Relaxed structures from a DFT study of the step Si2H6(g) → Si2H5* + H* (at an adatom and the nearest rest atom (bare Si and bare Si)) on clean Si(111)-2×2 with adatoms

They can include metastable forms, forms that only their symmetry keeps from distorting, and reference structures, such as a clean host or a free molecule. Many lattices were held, and may come from another functional. Learned potentials proposed many of the starting structures, and made any amorphous part.

A slab (18 H and 101 Si atoms), relaxed in r2SCAN+rVV10 with the first 36 atoms held:
119
Lattice="13.3149 0 0 6.6575 11.5311 0 0 0 27" pbc="T T F"
H 0 0 4.75
H 6.657 0 4.75
H 3.329 1.922 4.75
H 9.986 1.922 4.75
H 6.658 3.844 4.75
H 13.315 3.844 4.75
H 3.329 5.766 4.75
H 9.986 5.766 4.75
H 6.657 7.687 4.75
H 13.315 7.687 4.75
H 9.986 9.609 4.75
H 16.644 9.609 4.75
Si 0 0 6.24
Si 6.657 0 6.24
Si 3.329 1.922 6.24
Si 9.986 1.922 6.24
Si 6.658 3.844 6.24
Si 13.315 3.844 6.24
Si 3.329 5.766 6.24
Si 9.986 5.766 6.24
Si 6.657 7.687 6.24
Si 13.315 7.687 6.24
Si 9.986 9.609 6.24
Si 16.644 9.609 6.24
Si 2.219 0 7.025
Si 8.877 0 7.025
Si 5.548 1.922 7.025
Si 12.205 1.922 7.025
Si 2.219 3.844 7.025
Si 8.877 3.844 7.025
Si 5.548 5.766 7.025
Si 12.205 5.766 7.025
Si 8.877 7.687 7.025
Si 15.534 7.687 7.025
Si 5.548 9.609 7.025
Si 12.205 9.609 7.025
Si 5.544 1.922 9.333
Si 12.208 5.769 9.334
Si 5.55 9.605 9.334
Si 2.214 0.006 9.388
Si 12.208 1.922 9.385
Si 8.876 3.85 9.385
Si 15.528 3.839 9.388
Si 5.555 5.769 9.388
Si 8.874 7.685 9.388
Si 15.531 7.692 9.389
Si 12.213 9.607 9.388
Si 15.534 11.525 9.385
Si 4.45 0.019 10.141
Si 7.734 1.921 10.127
Si 4.449 3.825 10.139
Si 11.115 3.875 10.138
Si 11.108 7.665 10.149
Si 17.765 7.709 10.149
Si 17.772 11.5 10.138
Si 14.42 1.922 10.205
Si 7.77 5.767 10.202
Si 14.399 5.766 10.151
Si 7.742 9.61 10.15
Si 14.426 9.61 10.206
Si 4.479 0.056 12.496
Si 7.71 1.922 12.465
Si 4.48 3.788 12.493
Si 11.131 3.906 12.479
Si 14.342 5.758 12.509
Si 11.131 7.612 12.506
Si 17.786 7.762 12.507
Si 7.685 9.619 12.508
Si 17.788 11.469 12.479
Si 14.404 1.923 12.58
Si 7.777 5.779 12.576
Si 14.433 9.601 12.582
Si 9.993 1.922 12.902
Si 16.641 5.77 12.927
Si 9.984 9.602 12.926
Si 13.307 0.012 13.423
Si 3.312 1.923 13.36
Si 13.307 3.834 13.424
Si 6.678 3.853 13.366
Si 9.981 5.754 13.419
Si 6.659 7.683 13.406
Si 13.317 7.694 13.41
Si 16.638 9.621 13.421
Si 13.332 11.527 13.378
Si 9.987 1.924 15.135
Si 16.626 5.78 15.204
Si 9.972 9.605 15.201
Si 6.683 0.025 15.778
Si 3.341 1.926 15.752
Si 6.683 3.821 15.758
Si 13.198 3.938 15.832
Si 10.119 5.736 15.826
Si 13.239 7.553 15.816
Si 6.582 7.823 15.812
Si 16.777 9.642 15.828
Si 19.855 11.439 15.83
Si 15.548 3.967 16.336
Si 5.426 5.781 16.328
Si 15.587 7.614 16.323
Si 8.929 7.764 16.317
Si 12.081 9.593 16.336
Si 8.891 11.411 16.334
Si 9.01 0.18 16.394
Si 11.988 1.923 16.394
Si 9.006 3.667 16.39
Si 5.546 1.928 16.522
Si 12.197 5.763 16.926
Si 18.857 9.612 16.924
Si 16.638 5.776 17.613
Si 9.971 9.6 17.61
Si 9.984 1.924 17.81
Si 5.612 2.074 18.865
H 2.443 1.922 19.157
H 5.913 3.493 19.211
H 9.963 1.926 19.307
H 6.735 1.238 19.378
Si 3.622 1.46 19.937
H 10.201 11.515 20.083
H 3.569 2.075 21.288

A slab (18 H and 101 Si atoms), relaxed in rev-vdW-DF2 with the first 36 atoms held:
119
Lattice="13.3149 0 0 6.6575 11.5311 0 0 0 27" pbc="T T F"
H 0 0 4.75
H 6.657 0 4.75
H 3.329 1.922 4.75
H 9.986 1.922 4.75
H 6.658 3.844 4.75
H 13.315 3.844 4.75
H 3.329 5.766 4.75
H 9.986 5.766 4.75
H 6.657 7.687 4.75
H 13.315 7.687 4.75
H 9.986 9.609 4.75
H 16.644 9.609 4.75
Si 0 0 6.24
Si 6.657 0 6.24
Si 3.329 1.922 6.24
Si 9.986 1.922 6.24
Si 6.658 3.844 6.24
Si 13.315 3.844 6.24
Si 3.329 5.766 6.24
Si 9.986 5.766 6.24
Si 6.657 7.687 6.24
Si 13.315 7.687 6.24
Si 9.986 9.609 6.24
Si 16.644 9.609 6.24
Si 2.219 0 7.025
Si 8.877 0 7.025
Si 5.548 1.922 7.025
Si 12.205 1.922 7.025
Si 2.219 3.844 7.025
Si 8.877 3.844 7.025
Si 5.548 5.766 7.025
Si 12.205 5.766 7.025
Si 8.877 7.687 7.025
Si 15.534 7.687 7.025
Si 5.548 9.609 7.025
Si 12.205 9.609 7.025
Si 5.543 1.922 9.34
Si 12.209 5.77 9.341
Si 5.551 9.605 9.341
Si 2.214 0.006 9.399
Si 12.208 1.922 9.395
Si 15.527 3.838 9.398
Si 8.877 3.85 9.395
Si 5.556 5.769 9.398
Si 8.875 7.686 9.398
Si 15.531 7.692 9.399
Si 12.214 9.606 9.398
Si 15.535 11.524 9.395
Si 7.733 1.921 10.144
Si 4.452 0.019 10.16
Si 14.419 1.922 10.226
Si 4.45 3.825 10.156
Si 11.116 3.877 10.155
Si 7.771 5.768 10.223
Si 14.399 5.766 10.17
Si 4.45 7.71 10.169
Si 11.109 7.664 10.168
Si 7.742 9.611 10.17
Si 14.427 9.609 10.228
Si 17.773 11.498 10.155
Si 4.483 0.059 12.524
Si 7.706 1.922 12.49
Si 4.484 3.785 12.519
Si 11.134 3.911 12.504
Si 14.337 5.757 12.538
Si 11.135 7.606 12.534
Si 17.789 7.768 12.536
Si 7.68 9.62 12.537
Si 17.792 11.464 12.504
Si 14.402 1.924 12.611
Si 7.78 5.781 12.605
Si 14.435 9.6 12.613
Si 9.994 1.922 12.92
Si 16.641 5.771 12.948
Si 9.984 9.601 12.947
Si 3.311 1.923 13.396
Si 6.681 3.855 13.403
Si 6.659 7.684 13.45
Si 13.335 11.526 13.419
Si 13.306 0.012 13.468
Si 13.305 3.835 13.468
Si 9.982 5.753 13.463
Si 13.318 7.694 13.453
Si 16.64 9.624 13.466
Si 9.987 1.924 15.164
Si 16.625 5.782 15.243
Si 9.971 9.605 15.239
Si 6.688 0.023 15.825
Si 3.338 1.927 15.794
Si 6.688 3.824 15.802
Si 13.19 3.947 15.885
Si 10.13 5.734 15.878
Si 13.233 7.544 15.867
Si 6.576 7.833 15.863
Si 16.789 9.644 15.881
Si 19.847 11.432 15.883
Si 9.015 0.182 16.445
Si 11.987 1.923 16.445
Si 9.01 3.666 16.441
Si 15.544 3.968 16.385
Si 5.427 5.784 16.376
Si 15.585 7.619 16.369
Si 8.927 7.759 16.362
Si 12.082 9.591 16.386
Si 8.887 11.411 16.38
Si 5.547 1.929 16.569
Si 12.197 5.764 17.028
Si 18.858 9.613 17.027
Si 16.637 5.779 17.694
Si 9.969 9.598 17.69
Si 9.985 1.924 17.888
Si 5.61 2.07 18.921
H 2.417 1.919 19.152
H 5.928 3.496 19.278
H 6.727 1.211 19.442
H 9.962 1.927 19.399
Si 3.591 1.464 19.966
H 10.17 11.507 20.118
H 3.503 2.091 21.322

A slab (18 H and 101 Si atoms), relaxed in PBEsol with the first 36 atoms held:
119
Lattice="13.3149 0 0 6.6575 11.5311 0 0 0 27" pbc="T T F"
H 0 0 4.75
H 6.657 0 4.75
H 3.329 1.922 4.75
H 9.986 1.922 4.75
H 6.658 3.844 4.75
H 13.315 3.844 4.75
H 3.329 5.766 4.75
H 9.986 5.766 4.75
H 6.657 7.687 4.75
H 13.315 7.687 4.75
H 9.986 9.609 4.75
H 16.644 9.609 4.75
Si 0 0 6.24
Si 6.657 0 6.24
Si 3.329 1.922 6.24
Si 9.986 1.922 6.24
Si 6.658 3.844 6.24
Si 13.315 3.844 6.24
Si 3.329 5.766 6.24
Si 9.986 5.766 6.24
Si 6.657 7.687 6.24
Si 13.315 7.687 6.24
Si 9.986 9.609 6.24
Si 16.644 9.609 6.24
Si 2.219 0 7.025
Si 8.877 0 7.025
Si 5.548 1.922 7.025
Si 12.205 1.922 7.025
Si 2.219 3.844 7.025
Si 8.877 3.844 7.025
Si 5.548 5.766 7.025
Si 12.205 5.766 7.025
Si 8.877 7.687 7.025
Si 15.534 7.687 7.025
Si 5.548 9.609 7.025
Si 12.205 9.609 7.025
Si 5.541 1.921 9.329
Si 12.207 5.769 9.33
Si 5.548 9.603 9.33
Si 2.212 0.005 9.389
Si 12.206 1.921 9.386
Si 8.875 3.849 9.386
Si 15.526 3.838 9.389
Si 5.554 5.768 9.389
Si 8.872 7.684 9.389
Si 15.529 7.691 9.39
Si 12.211 9.606 9.389
Si 15.532 11.525 9.386
Si 4.449 0.019 10.141
Si 7.729 1.921 10.126
Si 4.449 3.823 10.139
Si 11.115 3.877 10.136
Si 11.107 7.663 10.149
Si 17.772 11.496 10.137
Si 14.417 1.921 10.206
Si 7.768 5.766 10.205
Si 14.397 5.764 10.151
Si 17.763 7.709 10.15
Si 7.738 9.609 10.15
Si 14.425 9.609 10.208
Si 4.48 0.061 12.498
Si 7.698 1.921 12.466
Si 4.482 3.78 12.495
Si 11.134 3.914 12.478
Si 14.331 5.756 12.51
Si 11.134 7.601 12.506
Si 17.788 7.77 12.509
Si 7.672 9.618 12.508
Si 17.792 11.458 12.478
Si 14.399 1.922 12.581
Si 7.774 5.778 12.579
Si 14.431 9.6 12.584
Si 9.992 1.921 12.855
Si 16.639 5.77 12.89
Si 9.98 9.598 12.884
Si 13.305 0.012 13.434
Si 3.305 1.921 13.366
Si 13.304 3.831 13.434
Si 6.677 3.853 13.377
Si 9.976 5.753 13.429
Si 6.657 7.68 13.418
Si 13.317 7.694 13.419
Si 16.633 9.622 13.432
Si 13.331 11.524 13.388
Si 9.983 1.923 15.095
Si 16.617 5.781 15.176
Si 9.961 9.602 15.167
Si 6.683 0.017 15.783
Si 3.331 1.925 15.754
Si 6.682 3.823 15.767
Si 13.185 3.944 15.835
Si 10.126 5.735 15.83
Si 13.229 7.543 15.818
Si 6.573 7.83 15.817
Si 16.784 9.642 15.832
Si 19.844 11.43 15.834
Si 15.539 3.972 16.322
Si 5.415 5.784 16.314
Si 15.582 7.614 16.306
Si 8.926 7.764 16.298
Si 12.068 9.586 16.315
Si 8.884 11.402 16.319
Si 9.015 0.184 16.378
Si 11.977 1.921 16.378
Si 9.012 3.662 16.375
Si 5.541 1.923 16.521
Si 12.194 5.762 16.96
Si 18.853 9.611 16.96
Si 16.631 5.779 17.606
Si 9.969 9.601 17.605
Si 9.982 1.924 17.801
Si 5.576 2.058 18.863
H 5.579 3.518 19.23
H 2.464 1.474 19.277
H 9.961 1.925 19.313
H 6.855 1.455 19.378
Si 3.748 1.063 19.934
H 10.503 11.094 19.87
H 3.709 1.483 21.373
